Relaxed structures: amorphous Ge28Si24Se38S10

A learned potential made each cell by melting and quenching, and DFT then relaxed it at 0 K.

A cell of the glass, with its volume free (28 Ge, 10 S, 38 Se and 24 Si atoms), relaxed in r2SCAN+rVV10:
100
Lattice="13.7512 0 0 0 13.7512 0 0 0 13.7512" pbc="T T T"
Si 7.472 4.549 0.207
S 6.061 6.175 0.235
Ge 0.693 10.076 0.161
Ge 2.916 11.216 0.243
Ge 12.315 11.547 0.417
Ge 12.75 7.023 0.826
Se 1.223 7.801 0.791
Se 4.214 2.845 0.904
Ge 0.211 13.278 1.465
Ge 0.737 3.252 1.827
Se 12.763 1.527 1.893
Se 11.028 8.322 1.904
Ge 4.841 10.846 1.864
Se 12.411 4.834 1.952
Se 5.53 13.237 1.985
Ge 10.447 12.439 2.244
Se 7.34 3.81 2.334
Si 6.425 5.9 2.318
Se 8.414 10.88 2.444
Ge 13.181 10.683 2.968
Se 8.917 0.71 3.242
Se 7.943 7.35 3.207
Se 1.403 12.174 3.227
Si 7.434 12.738 3.179
Ge 3.495 0.877 3.279
Se 4.636 6.278 3.656
Si 11.663 7.682 4.039
Si 12.086 5.411 4.215
Se 0.078 8.425 4.177
Se 11.536 11.766 4.374
Se 5.244 2.211 4.573
Se 10.208 4.278 4.71
Si 6.466 7.003 4.888
Se 1.167 1.873 4.987
S 3.666 12.975 5.209
Se 6.984 12.413 5.452
Ge 2.396 3.944 5.703
Ge 9.388 13.615 5.706
Si 5.42 0.383 5.838
Se 10.38 8.266 5.819
Ge 0.111 5.249 5.975
Ge 11.165 2.538 6.122
Se 6.183 8.841 6.164
Si 2.071 0.247 6.338
Se 2.409 8.683 6.477
Se 8.556 2.131 6.624
Se 7.03 5.475 6.573
Ge 0.167 7.757 6.556
Se 0.375 12.537 6.624
Ge 12.109 9.466 7.144
Se 12.396 4.281 7.738
Si 6.265 7.263 7.826
Se 4.542 10.795 7.766
Ge 5.476 0.836 8.149
Se 2.318 3.328 8.205
Si 3.057 1.089 8.317
Si 2.53 9.887 8.417
Se 11.115 13.579 8.442
Se 4.193 6.403 8.599
S 8.96 10.366 8.624
Ge 13.741 2.427 8.744
Ge 0.828 11.645 8.814
Ge 7.644 1.903 8.906
Ge 7.352 4.337 9.108
Ge 5.687 12.374 9.15
S 11.584 8.228 9.387
S 7.2 7.676 9.636
Si 9.266 0.147 9.767
Si 2.929 8.059 9.809
Si 7.985 11.895 9.817
Se 9.669 4.541 9.885
Se 1.079 6.613 9.9
Ge 12.193 11.857 9.856
Si 10.554 10.073 10.043
Si 2.129 13.354 9.963
Ge 5.885 5.892 10.583
Si 13.243 7.954 10.88
Si 4.144 12.484 10.905
Ge 0.723 2.734 11.312
Se 3.27 2.813 11.291
Se 0.495 9.89 11.397
S 3.971 8.365 11.637
Ge 0.597 0.313 11.719
Si 10.239 0.37 11.89
Si 9.328 3.758 11.959
Si 12.265 12.895 12.028
Si 4.183 10.478 12.122
Si 8.092 11.324 12.105
S 5.233 0.113 12.191
Se 9.725 9.682 12.169
Se 7.191 2.968 12.35
Se 11.921 6.8 12.327
S 10.824 2.332 12.556
Si 3.69 1.337 13.07
Ge 3.082 4.614 13.142
S 0.693 4.033 13.229
Se 6.277 10.258 13.227
Se 8.62 13.218 13.309
S 9.371 5.323 13.43
Ge 2.006 13.506 13.62

A cell of the glass, with its volume free (28 Ge, 10 S, 38 Se and 24 Si atoms), relaxed in r2SCAN+rVV10:
100
Lattice="13.8394 0 0 0 13.8394 0 0 0 13.8394" pbc="T T T"
Si 0.263 0.561 0.408
Si 8.733 4.1 0.552
Se 10.923 9.613 0.561
Si 9.041 10.969 0.633
Ge 2.29 11.446 0.726
Se 13.829 12.165 0.762
S 6.685 4.442 1.208
Ge 10.949 6.94 1.252
Si 2.542 9.117 1.26
Se 0.483 8.6 2.084
Se 0.398 1.909 2.226
S 2.35 5.492 2.247
Se 10.157 3.942 2.317
Se 3.347 12.837 2.358
S 10.908 0.163 2.514
S 8.7 11.336 2.727
S 4.221 2.68 2.933
Se 4.203 9.083 2.873
Se 9.223 7.59 2.975
Se 7.487 1.007 3.145
Si 12.804 0.634 3.399
Si 6.847 4.686 3.423
Si 1.005 6.756 3.376
Se 12.974 5.488 3.548
Si 3.667 4.629 3.686
Si 9.035 5.475 3.71
Si 10.351 12.302 3.712
S 5.299 6.037 3.908
Si 6.075 2.561 4.038
Se 12.141 10.909 4.13
Si 2.175 12.034 4.135
Si 13.706 12.6 4.437
Si 2.847 9.734 4.619
Se 12.695 2.091 5.184
Ge 8.554 1.209 5.307
Si 1.496 7.903 5.348
Se 7.508 9.16 5.413
Se 2.863 4.029 5.68
Ge 12.269 6.374 5.687
Se 3.291 13.344 5.688
Ge 10.15 5.102 5.812
Se 9.465 12.845 5.776
Ge 10.47 2.635 5.983
Ge 6.473 11.326 6.065
Ge 6.442 2.055 6.41
S 4.148 10.002 6.399
Ge 13.221 8.602 6.583
Ge 13.494 13.722 6.601
Ge 2.356 6.14 6.756
Se 6.687 4.425 7.065
Si 3.029 11.688 7.246
Ge 0.052 5.378 7.256
Si 8.175 9.003 7.539
Se 0.849 11.123 7.557
S 10.219 9.644 7.705
Ge 8.863 5.2 7.936
Ge 1.155 1.252 8.091
Ge 5.279 0.59 8.208
Ge 11.254 2.108 8.272
Ge 13.5 3.212 8.277
Ge 11.816 13.445 8.492
Se 6.728 10.525 8.582
Se 7.658 7.145 8.724
Se 3.409 2.168 8.76
Ge 3.461 6.117 8.964
Se 13.486 7.092 8.986
Ge 5.036 4.099 9.222
Se 3.709 12.205 9.317
Se 8.706 0.059 9.368
Ge 9.873 3.649 9.707
Si 10.15 10.149 9.788
Se 4.314 8.21 9.87
Ge 0.081 13.803 9.864
Ge 1.37 11.719 9.986
Ge 8.338 11.672 10.039
Si 6.74 1.05 10.162
Si 1.513 6.474 10.355
Ge 13.465 3.617 10.654
Se 12.053 10.821 10.816
Ge 7.844 3.044 11.104
Se 9.592 8.383 11.099
Se 11.398 4.715 11.181
Si 2.555 8.309 11.381
Se 6.304 4.888 11.521
Si 13.827 1.477 11.661
S 1.201 4.839 11.681
Ge 1.234 10.222 11.957
Se 5.963 13.723 12.045
Si 11.524 9.003 12.184
Si 7.555 12.106 12.262
Se 3.293 11.606 12.484
Se 13 7.486 12.606
Se 1.916 1.347 12.912
Se 12.165 1.124 13.175
Se 8.729 2.208 13.196
Se 9.225 6.007 13.236
S 9.42 12.643 13.217
Ge 6.745 6.481 13.501
Se 3.37 7.686 13.498
Se 6.979 10.36 13.647

A cell of the glass, with its volume free (28 Ge, 10 S, 38 Se and 24 Si atoms), relaxed in r2SCAN+rVV10:
100
Lattice="13.8564 0 0 0 13.8564 0 0 0 13.8564" pbc="T T T"
Si 6.875 9.835 0.042
Ge 1.112 0.392 0.297
Se 12.126 1.767 0.566
Ge 2.943 10.751 0.742
Si 1.27 4.792 0.825
Si 8.09 13.046 0.778
Se 3.244 13.238 0.79
Si 13.082 7.217 0.95
Se 3.1 6.099 1.126
Si 9.988 1.277 1.183
Si 10.781 7.524 1.238
Se 6.73 4.687 1.351
Si 9.019 4.537 1.526
Ge 13.083 13.369 1.476
Se 1.975 2.714 1.629
Se 0.346 9.02 1.775
S 6.273 13.328 1.817
Se 10.322 9.668 1.943
S 13.511 5.406 2.046
Se 9.891 13.1 2.172
Ge 6.441 9.622 2.4
Se 9.279 2.675 2.823
Se 10.154 6.016 2.845
Si 4.056 9.902 2.787
Si 6.268 11.815 3.388
Ge 7.351 7.497 3.462
Si 1.471 2.792 3.911
Se 3.297 8.034 3.919
S 4.216 11.674 4.014
Si 10.662 9.442 4.214
S 13.381 1.957 4.258
Se 3.316 1.74 4.758
Se 1.576 4.873 4.805
Se 12.308 7.96 4.791
Se 11.034 11.556 5.015
Se 7.54 12.624 5.008
Ge 5.406 7.687 5.095
Se 8.758 8.618 5.24
Se 1.292 10.532 5.343
Se 8.638 4.598 5.91
Ge 3.394 3.802 5.977
Si 12.841 2.648 6.235
Si 13.476 9.361 6.225
Ge 7.794 10.652 6.544
S 10.963 1.699 6.644
Se 12.228 4.814 6.555
Ge 4.935 5.605 6.614
Se 5.586 9.453 6.722
Se 6.419 1.848 6.765
Ge 2.661 9.137 6.982
Si 11.967 10.904 7.002
Si 10.321 3.687 7.142
Ge 6.787 4.194 7.362
Se 13.015 12.781 7.748
Se 0.412 1.886 7.884
Se 0.282 7.853 7.921
S 5.084 12.576 7.94
Si 2.269 3.196 7.992
Si 5.453 0.759 8.468
Se 10.592 9.952 8.524
Se 8.243 7.052 8.903
Se 2.234 10.753 8.904
Ge 4.067 5.804 9
S 3.445 1.509 9.085
S 1.876 4.946 9.09
Se 9.791 3.623 9.394
Si 7.87 4.874 9.407
Ge 4.301 8.264 9.45
Si 0.532 9.46 9.653
Si 5.939 12.123 9.864
Se 7.541 10.557 9.986
Si 12.567 12.644 10.027
Si 12.208 10.325 10.128
Se 6.806 0.393 10.29
Ge 6.671 8.244 10.37
Se 11.089 0.324 10.724
Ge 4.324 4.251 11.015
Ge 11.397 7.086 10.959
Se 0.72 12.808 11.206
Se 6.87 4.215 11.449
Se 4.203 11.937 11.402
Ge 3.354 1.865 11.452
Ge 12.276 2.244 11.745
Ge 3.52 8.186 11.779
Ge 0.877 1.354 11.868
Ge 1.138 8.641 11.872
S 11.489 9.337 11.856
Ge 13.448 6.818 12.448
Se 0.756 4.621 12.487
Ge 7.767 7.935 12.648
Ge 4.94 0.12 12.758
Ge 4.014 6.024 12.783
Si 9.967 6.897 12.953
Ge 4.641 10.052 12.983
Ge 12.94 11.967 13.169
Se 9.953 4.581 13.302
Ge 6.404 6.017 13.274
S 8.187 11.428 13.258
Se 8.463 1.063 13.365
Si 0.75 10.243 13.696

A cell of the glass, with its volume free (28 Ge, 10 S, 38 Se and 24 Si atoms), relaxed in r2SCAN+rVV10:
100
Lattice="13.9169 0 0 0 13.9169 0 0 0 13.9169" pbc="T T T"
Si 9.607 0.738 0.114
Si 10.51 4.772 0.14
Se 0.192 10.11 0.099
Ge 8.478 12.391 0.085
Ge 8.906 3.028 0.822
Ge 12.555 3.666 0.814
Ge 9.794 6.903 1.064
Ge 10.728 9.283 1.436
Se 11.237 13.892 1.571
Se 5.639 4.814 1.747
S 5.99 9.961 1.916
Ge 13.061 8.452 1.973
S 2.889 8.698 2.046
Si 1.47 10.331 1.988
Ge 2.729 5.53 2.142
S 2.867 11.927 2.173
Se 13.894 5.065 2.306
Ge 7.635 11.57 2.279
Si 12.192 1.879 2.374
S 0.303 1.359 2.792
Si 4.093 10.27 2.825
Ge 7.695 4.059 2.887
S 2.989 3.356 2.957
Se 8.654 6.311 3.173
Si 0.961 3.278 3.434
Ge 9.329 10.081 3.379
Se 13.758 10.346 3.499
S 8.23 0.624 3.914
Se 4.746 13.892 3.884
Si 6.808 12.969 4.014
Se 11.039 2.495 4.273
Se 5.232 6.818 4.439
Se 10.735 11.693 4.568
Ge 7.359 9.182 4.722
S 4.002 10.288 4.999
Ge 9.925 5.759 5.347
Ge 8.112 3.867 5.518
Se 0.309 3.953 5.551
Si 3.979 8.246 5.694
Se 1.929 7.209 5.751
Si 8.047 1.427 5.884
Si 12.676 2.352 5.896
Se 7.131 11.63 5.939
Se 13.531 0.252 6.018
Si 4.305 0.549 6.062
Se 3.018 2.387 6.135
Si 9.383 12.117 6.323
Si 6.318 6.633 6.48
Se 8.446 7.536 6.533
Se 6.328 4.441 7.041
Se 9.686 0.341 7.131
S 3.084 13.034 7.068
Se 6.226 1.006 7.195
Ge 1.601 0.837 7.296
Se 12.889 6.591 7.491
Se 11.459 3.131 7.672
Se 5.046 8.1 7.723
Si 0.973 7.629 7.778
S 9.877 10.74 7.866
Se 0.966 9.82 8.224
Se 12.169 13.259 9.111
Si 13.072 3.135 9.326
S 7.274 12.851 9.319
Si 13.479 5.485 9.424
Ge 1.151 1.752 9.528
Se 1.78 6.284 9.618
Si 8.98 11.624 9.613
Ge 3.28 2.993 10.063
Se 8.912 4.856 10.244
Se 4.49 0.856 10.394
Se 4.365 10.831 10.428
Se 11.673 8.667 10.503
Ge 0.005 9.642 10.452
Ge 7.917 2.608 10.658
Se 7.958 9.855 10.672
Ge 13.439 12.019 10.71
Si 10.529 13.063 10.699
Si 6.43 11.553 10.783
Si 12.217 6.532 11.112
Ge 1.094 13.847 11.27
Ge 11.896 2.886 11.376
Ge 9.962 1.319 11.644
Si 10.639 4.905 11.691
Se 4.91 5.873 12.147
Si 3.325 13.828 12.134
Ge 1.851 9.594 12.209
Ge 1.694 7.07 12.281
Ge 2.261 3.133 12.422
Se 11.634 11.991 12.461
Se 6.407 12.799 12.748
Ge 3.93 11.463 12.842
Si 13.774 2.702 12.89
Se 13.406 6.475 13.048
Se 7.095 3.097 13.106
Ge 9.809 10.235 13.111
Se 13.71 0.448 13.229
Ge 2.921 5.278 13.428
Se 7.887 7.104 13.475
Si 6.503 5.292 13.611
Se 3.273 1.458 13.848

A cell of the glass, with its volume free (28 Ge, 10 S, 38 Se and 24 Si atoms), relaxed in r2SCAN+rVV10:
100
Lattice="13.8215 0 0 0 13.8215 0 0 0 13.8215" pbc="T T T"
Se 4.463 7.56 0.035
Ge 10.084 7.374 0.347
Se 4.349 0.531 0.748
Si 4.46 12.035 0.669
S 5.532 3.869 0.803
Ge 6.362 8.762 0.839
Si 12.991 12.547 0.836
Se 11.839 2.693 0.862
S 0.643 0.264 0.954
Ge 7.828 6.725 1.005
Se 1.008 7.619 0.986
Ge 2.887 9.057 0.966
Se 10.769 13.196 1.055
Si 13.142 9.135 1.239
S 1.392 3.439 1.948
Si 13.606 1.951 2.019
Se 9.38 9.929 2.193
Ge 11.54 7.778 2.367
Ge 5.336 10.521 2.373
Se 13.684 11.022 2.37
Se 12.253 5.528 2.497
Si 9.896 12.103 2.83
Ge 10.544 2.023 2.899
Si 6.026 4.133 2.903
Ge 4.32 1.309 3.02
Se 7.886 13.145 3.118
Ge 7.979 5.625 3.205
Se 3.404 9.473 3.253
Si 2.831 3.15 3.537
S 6.33 2.187 3.727
Ge 10.329 4.581 3.699
Se 4.097 5.086 3.69
Se 12.723 1.57 4.056
Si 6.788 11.342 4.054
Se 3.741 13.14 4.088
Si 8.33 9.61 4.257
Se 11.177 12.187 4.709
Ge 7.538 7.391 4.917
Ge 11.783 8.159 4.86
S 0.019 9.07 4.979
Ge 0.4 4.75 5.164
Ge 10.318 10.096 5.483
Se 1.969 2.755 5.581
Ge 10.929 5.96 5.724
Se 5.4 7.611 5.978
S 1.967 6.25 6.127
Ge 3.043 9.904 6.158
Ge 5.993 11.714 6.232
Ge 4.276 13.649 6.448
Se 9.833 2.046 6.498
Si 1.259 8.198 6.49
Se 2.13 12.211 6.832
Ge 9.022 7.003 6.856
Si 5.25 9.601 7.159
Se 12.383 4.794 7.328
Ge 7.96 12.434 7.557
Se 13.029 1 7.704
Se 9.998 10.807 7.779
Si 11.44 2.7 7.922
Ge 6.482 3.424 8.023
Ge 8.291 1.057 8.234
Se 8.58 5.043 8.266
Se 4.427 5.077 8.345
S 0.109 7.908 8.33
Ge 8.854 8.808 8.561
Ge 3.577 2.705 9.029
Se 1.2 3.687 9.054
Si 6.639 9.74 9.075
Se 13.181 11.461 9.061
Si 1.555 12.113 9.053
S 6.994 11.795 9.528
Si 0.301 1.625 9.576
Si 0.443 9.546 9.615
Se 2.55 10.306 10.036
Se 9.745 0.56 10.164
Se 1.977 0.173 10.285
Si 10.911 2.503 10.274
Se 6.779 2.952 10.402
Ge 10.092 7.762 10.4
Si 8.652 5.831 10.479
Ge 12.316 6.484 10.505
Si 4.274 5.28 10.617
Se 5.972 8.683 10.99
Se 2.611 6.676 11.093
Ge 6.522 5.202 11.328
Se 12.833 1.905 11.428
Ge 1.314 4.572 11.549
Se 3.584 3.273 11.586
Se 13.698 8.424 11.581
Si 9.933 4.248 11.685
Si 10.215 9.04 12.429
Se 8.942 10.898 12.444
S 13.011 11.856 12.605
Si 6.824 10.054 12.671
Se 5.892 12.142 12.697
Se 11.495 5.642 12.838
Si 12.38 9.838 12.921
Se 8.802 3.248 13.427
Si 7.106 4.808 13.589
S 2.653 11.096 13.794

A cell of the glass, with its volume free (28 Ge, 10 S, 38 Se and 24 Si atoms), relaxed in r2SCAN+rVV10:
100
Lattice="13.8761 0 0 0 13.8761 0 0 0 13.8761" pbc="T T T"
Si 8.205 9.624 0.341
Si 13.662 13.53 0.293
Si 6.011 2.023 0.638
Si 12.865 6.697 0.726
Se 1.226 7.265 0.725
Se 7.327 3.853 0.94
Se 9.182 11.609 0.991
Si 3.811 2.633 1.081
Ge 0.411 3.787 1.171
Se 11.592 8.485 1.298
Si 2.288 0.821 1.433
Se 13.532 11.703 1.639
Se 3.138 10.206 1.796
Se 0.069 1.395 2.025
Se 5.478 7.49 2.001
Se 12.465 4.986 2.196
Se 6.798 0.705 2.352
Si 7.118 9.075 2.383
S 3.98 3.84 2.817
Si 1.66 11.633 2.826
Si 7.719 2.728 2.914
Si 1.859 6.855 2.865
Si 1.953 4.512 2.979
Se 9.258 6.175 2.968
S 2.924 13.408 2.989
Si 3.657 8.364 3.09
Se 9.905 2.751 3.562
Se 6.507 10.938 3.605
Si 8.583 8.132 3.906
Se 10.052 9.829 4.523
S 6.909 3.789 4.604
Si 8.905 4.559 4.614
Se 0.543 7.661 4.56
Se 0.638 11.157 4.782
Se 1.209 3.84 5.027
Ge 11.698 6.057 5.266
Ge 3.972 8.982 5.398
Si 6.191 9.746 5.562
Se 8.398 13.566 5.599
Se 7.303 7.73 5.749
Se 4.903 0.086 5.864
Ge 11.162 8.378 5.98
Ge 1.282 5.965 6.158
Ge 2.469 10.734 6.309
Se 11.995 13.122 6.262
Ge 1.228 0.971 6.465
Se 9.661 5.285 6.585
Ge 2.971 13.094 6.995
Si 6.659 13.127 7.011
Ge 3.13 7.36 7.099
Si 10.05 13.777 7.19
Si 13.056 6.07 7.272
Se 6.442 10.91 7.526
S 4.172 3.425 7.609
S 10.001 1.947 7.798
Se 11.756 9.626 7.872
Si 2.337 2.422 8.125
Ge 1.773 9.156 8.141
Ge 13.435 13.838 8.13
S 12.517 4.47 8.547
Ge 13.457 8.084 8.511
Se 9.762 12.166 8.807
Se 6.578 0.294 9.072
Se 7.31 4.193 9.09
Ge 0.666 3.817 9.185
Ge 4.064 6.43 9.24
Se 6.694 7.946 9.196
Se 0.513 11.92 9.402
Ge 2.704 12.893 9.451
Ge 4.995 4.113 9.611
Ge 10.15 1.555 10.041
Si 8.602 13.628 10.076
Si 7.763 6.131 10.172
S 9.802 6.485 10.217
Ge 2.462 1.335 10.293
Se 1.78 5.705 10.314
Ge 12.408 0.658 10.361
Si 2.57 9.574 10.404
Ge 13.778 7.333 10.847
Se 3.918 11.338 10.84
Ge 0.282 2.264 11.001
S 3.895 7.873 11.181
Si 6.079 8.159 11.4
Ge 4.214 2.557 11.485
Se 9.558 3.091 11.728
Se 10.863 10.186 11.769
Se 0.887 9.264 11.911
S 8.254 12.861 12.018
S 6.784 6.286 12.121
Se 5.94 1.169 12.394
Ge 12.485 5.846 12.397
Ge 10.02 5.924 12.499
Se 6.463 10.002 12.635
Ge 11.755 0.012 12.706
Si 10.118 12.072 12.793
Ge 13.13 3.485 12.85
Se 3.278 3.969 13.172
Ge 10.082 8.389 13.254
Se 1.924 13.621 13.321
Ge 10.96 2.281 13.636
